Relaxed structures from a DFT study of these cases:
- Pt in place of one Ti atom 1.0 Å below the Si-terminated C49-TiSi2(021) surface; axes a < c < b
- Pt in place of one Ti atom 1.3 Å below the Si-terminated C49-TiSi2(021) surface; axes a < c < b
- Pt in place of one Ti atom 4.2 Å below the Si-terminated C49-TiSi2(021) surface; axes a < c < b
- Pt in place of one Ti atom 4.5 Å below the Si-terminated C49-TiSi2(021) surface; axes a < c < b

They can include metastable forms, forms that only their symmetry keeps from distorting, and reference structures, such as a clean host or a free molecule. Many lattices were held, and may come from another functional. Learned potentials proposed many of the starting structures, and made any amorphous part.

A slab (1 Pt, 48 Si and 23 Ti atoms), relaxed in rev-vdW-DF2 with the first 24 atoms held:
72
Lattice="9.3262 0 0 -3.2944 8.7249 0 0 0 25.3" pbc="T T F"
Si 5.663 0.383 5.5
Si 7.674 3.291 5.5
Si 0.358 6.2 5.5
Si 3.088 2.163 5.871
Si 5.099 5.072 5.871
Si -2.217 7.98 5.871
Ti 8.273 0.728 6.526
Ti 0.958 3.636 6.526
Ti 2.968 6.545 6.526
Ti 5.544 2.615 6.798
Ti -1.771 5.523 6.798
Ti 0.239 8.431 6.798
Si 1.403 1.179 7.454
Si 3.414 4.087 7.454
Si 5.425 6.996 7.454
Si 6.144 0.051 7.824
Si 8.154 2.959 7.824
Si 0.839 5.868 7.824
Si 4.296 1.328 8.66
Si 6.307 4.237 8.66
Si -1.009 7.145 8.66
Si 9.037 0.2 9.031
Si 1.721 3.109 9.031
Si 3.732 6.017 9.031
Ti 6.915 1.67 9.701
Ti -0.401 4.576 9.708
Ti 1.607 7.482 9.701
Ti 2.173 0.647 10.015
Ti 4.183 3.555 10.015
Ti 6.199 6.46 10.006
Si 0.056 2.122 10.633
Si 2.056 5.015 10.633
Si 4.066 7.935 10.623
Si 4.766 1.003 10.978
Si 6.789 3.907 10.987
Si -0.53 6.811 10.987
Si 2.941 2.265 11.883
Si 4.962 5.171 11.869
Si -2.358 8.073 11.869
Si 7.687 1.159 12.213
Si 0.363 4.047 12.236
Si 2.358 6.941 12.213
Ti 5.539 2.62 12.838
Ti 0.233 8.434 12.838
Ti -1.752 5.51 12.859
Ti 4.836 7.403 13.107
Ti 0.795 1.581 13.17
Ti 2.823 4.515 13.17
Si 5.947 0.188 13.647
Si 8.012 3.052 13.837
Si 0.702 5.968 13.838
Si 3.477 1.895 14.232
Si 5.501 4.81 14.202
Si -1.83 7.696 14.201
Si 1.606 3.188 15.016
Si 8.921 0.196 15.059
Si 3.695 6.127 15.059
Si 6.233 2.218 15.421
Si 0.855 7.927 15.421
Si -0.992 4.984 15.527
Ti 2.097 0.648 16.003
Ti 4.156 3.626 16.003
Ti 6.203 6.458 16.007
Pt 3.187 8.544 15.965
Ti -0.522 2.468 16.308
Ti 1.528 5.433 16.308
Si 4.516 1.177 17.025
Si 6.714 3.937 17.063
Si -0.584 6.87 17.063
Si 1.851 3.018 17.341
Si 3.904 6.393 17.415
Si 5.452 8.631 17.415

A slab (1 Pt, 48 Si and 23 Ti atoms), relaxed in rev-vdW-DF2 with the first 24 atoms held:
72
Lattice="9.3262 0 0 -3.2944 8.7249 0 0 0 25.3" pbc="T T F"
Si 5.663 0.383 5.5
Si 7.674 3.291 5.5
Si 0.358 6.2 5.5
Si 3.088 2.163 5.871
Si 5.099 5.072 5.871
Si -2.217 7.98 5.871
Ti 8.273 0.728 6.526
Ti 0.958 3.636 6.526
Ti 2.968 6.545 6.526
Ti 5.544 2.615 6.798
Ti -1.771 5.523 6.798
Ti 0.239 8.431 6.798
Si 1.403 1.179 7.454
Si 3.414 4.087 7.454
Si 5.425 6.996 7.454
Si 6.144 0.051 7.824
Si 8.154 2.959 7.824
Si 0.839 5.868 7.824
Si 4.296 1.328 8.66
Si 6.307 4.237 8.66
Si -1.009 7.145 8.66
Si 9.037 0.2 9.031
Si 1.721 3.109 9.031
Si 3.732 6.017 9.031
Ti 6.912 1.666 9.699
Ti -0.404 4.573 9.704
Ti 1.611 7.493 9.702
Ti 2.176 0.65 9.999
Ti 4.185 3.562 10.005
Ti 6.19 6.456 10.009
Si 0.049 2.108 10.634
Si 2.061 5.034 10.636
Si 4.073 7.925 10.634
Si 4.781 1.008 10.997
Si 6.78 3.898 10.984
Si -0.52 6.819 10.982
Si 2.942 2.287 11.85
Si 4.983 5.137 11.93
Si -2.344 8.065 11.864
Si 7.668 1.131 12.22
Si 0.359 4.057 12.215
Si 2.355 6.977 12.231
Ti -1.782 5.517 12.816
Ti 0.209 8.466 12.83
Ti 5.553 2.639 12.864
Ti 0.819 1.573 13.144
Ti 4.83 7.394 13.146
Ti 2.799 4.529 13.151
Si 5.975 0.151 13.826
Si 8.01 3.032 13.787
Si 0.639 6.02 13.78
Si 3.481 1.939 14.172
Si -1.926 7.67 14.244
Si 5.609 4.927 14.359
Si 8.864 0.311 14.979
Si 1.609 3.214 14.985
Si 3.66 6.052 15.127
Si -1.099 4.992 15.348
Si 0.958 7.959 15.427
Si 6.295 2.092 15.479
Ti 2.155 0.779 15.981
Ti 4.15 3.555 16.017
Ti 1.34 5.461 16.146
Ti -0.526 2.555 16.263
Ti 3.487 8.303 16.285
Si -1.471 7.035 16.699
Si 4.703 1.044 17.016
Si 6.733 3.882 17.132
Pt 5.623 6.031 17.097
Si 1.839 3.147 17.324
Si 5.926 8.57 17.315
Si 3.333 5.683 17.577

A slab (1 Pt, 48 Si and 23 Ti atoms), relaxed in rev-vdW-DF2 with the first 24 atoms held:
72
Lattice="9.3262 0 0 -3.2944 8.7249 0 0 0 25.3" pbc="T T F"
Si 5.663 0.383 5.5
Si 7.674 3.291 5.5
Si 0.358 6.2 5.5
Si 3.088 2.163 5.871
Si 5.099 5.072 5.871
Si -2.217 7.98 5.871
Ti 8.273 0.728 6.526
Ti 0.958 3.636 6.526
Ti 2.968 6.545 6.526
Ti 5.544 2.615 6.798
Ti -1.771 5.523 6.798
Ti 0.239 8.431 6.798
Si 1.403 1.179 7.454
Si 3.414 4.087 7.454
Si 5.425 6.996 7.454
Si 6.144 0.051 7.824
Si 8.154 2.959 7.824
Si 0.839 5.868 7.824
Si 4.296 1.328 8.66
Si 6.307 4.237 8.66
Si -1.009 7.145 8.66
Si 9.037 0.2 9.031
Si 1.721 3.109 9.031
Si 3.732 6.017 9.031
Ti 6.923 1.644 9.721
Ti -0.415 4.586 9.697
Ti 1.62 7.484 9.708
Ti 2.176 0.645 10.009
Ti 4.188 3.57 10.021
Ti 6.202 6.456 9.988
Si 0.051 2.117 10.631
Si 2.054 5.017 10.629
Si 4.085 7.914 10.648
Si 4.767 0.999 10.99
Si 6.767 3.908 10.984
Si -0.564 6.84 10.98
Si 2.944 2.268 11.856
Si 4.978 5.253 11.945
Si -2.45 8.047 11.909
Si 7.654 1.183 12.23
Si 0.324 4.056 12.221
Si 2.187 6.943 12.191
Ti 5.526 2.62 12.842
Ti -1.779 5.515 12.845
Ti 0.197 8.448 12.845
Ti 0.818 1.615 13.128
Ti 2.776 4.481 13.14
Pt 4.297 7.515 13.318
Si 7.98 3.062 13.834
Si 5.775 0.278 13.9
Si 0.645 5.973 13.854
Si 3.421 1.922 14.202
Si -1.788 7.672 14.237
Si 5.572 4.709 14.29
Si 8.919 0.242 14.945
Si 1.574 3.188 15.015
Si 3.621 5.99 15.07
Si 6.256 2.114 15.547
Si -1.055 4.993 15.493
Si 0.924 7.911 15.546
Ti 2.075 0.695 16.011
Ti 4.085 3.582 16.039
Ti 6.115 6.499 16.013
Ti -0.574 2.486 16.252
Ti 1.442 5.428 16.286
Ti 3.435 8.339 16.306
Si 4.642 1.065 17.087
Si 6.658 4.004 17.075
Si -0.706 6.863 17.061
Si 9.119 0.118 17.288
Si 1.8 3.014 17.338
Si 3.814 5.931 17.377

A slab (1 Pt, 48 Si and 23 Ti atoms), relaxed in rev-vdW-DF2 with the first 24 atoms held:
72
Lattice="9.3262 0 0 -3.2944 8.7249 0 0 0 25.3" pbc="T T F"
Si 5.663 0.383 5.5
Si 7.674 3.291 5.5
Si 0.358 6.2 5.5
Si 3.088 2.163 5.871
Si 5.099 5.072 5.871
Si -2.217 7.98 5.871
Ti 8.273 0.728 6.526
Ti 0.958 3.636 6.526
Ti 2.968 6.545 6.526
Ti 5.544 2.615 6.798
Ti -1.771 5.523 6.798
Ti 0.239 8.431 6.798
Si 1.403 1.179 7.454
Si 3.414 4.087 7.454
Si 5.425 6.996 7.454
Si 6.144 0.051 7.824
Si 8.154 2.959 7.824
Si 0.839 5.868 7.824
Si 4.296 1.328 8.66
Si 6.307 4.237 8.66
Si -1.009 7.145 8.66
Si 9.037 0.2 9.031
Si 1.721 3.109 9.031
Si 3.732 6.017 9.031
Ti 6.893 1.684 9.688
Ti -0.424 4.59 9.688
Ti 1.61 7.483 9.68
Ti 2.173 0.647 9.986
Ti 4.178 3.564 9.992
Ti 6.184 6.465 9.992
Si 0.034 2.126 10.624
Si 2.043 5.03 10.619
Si 4.058 7.945 10.619
Si 4.732 0.925 11.029
Si 6.769 3.917 10.982
Si -0.477 6.88 11.029
Si 2.954 2.247 11.855
Si 4.93 5.188 11.851
Si -2.344 8.076 11.854
Si 7.647 1.148 12.212
Si 0.344 4.073 12.212
Si 2.267 7.029 12.229
Ti 5.545 2.639 12.843
Ti -1.793 5.514 12.844
Ti 0.798 1.597 13.136
Ti 2.796 4.528 13.128
Ti 4.793 7.418 13.128
Pt 0.411 8.309 13.714
Si 7.994 3.07 13.81
Si 6.082 0.192 13.914
Si 0.685 5.872 13.916
Si 3.463 1.954 14.205
Si 5.442 4.834 14.19
Si -1.892 7.704 14.206
Si 8.928 0.281 15.016
Si 1.608 3.179 15.016
Si 3.573 6.125 15.009
Si 6.269 2.129 15.481
Si -1.062 5.015 15.482
Ti 4.122 3.617 16.007
Ti 6.113 6.498 16.008
Si 0.966 7.928 16.039
Ti 2.091 0.703 16.07
Ti -0.549 2.528 16.296
Ti 1.465 5.38 16.383
Ti 3.525 8.361 16.383
Si 6.667 3.986 17.059
Si 4.746 1.253 17.177
Si -0.78 6.751 17.177
Si 9.184 0.134 17.34
Si 1.835 2.992 17.341
Si 3.863 5.925 17.324
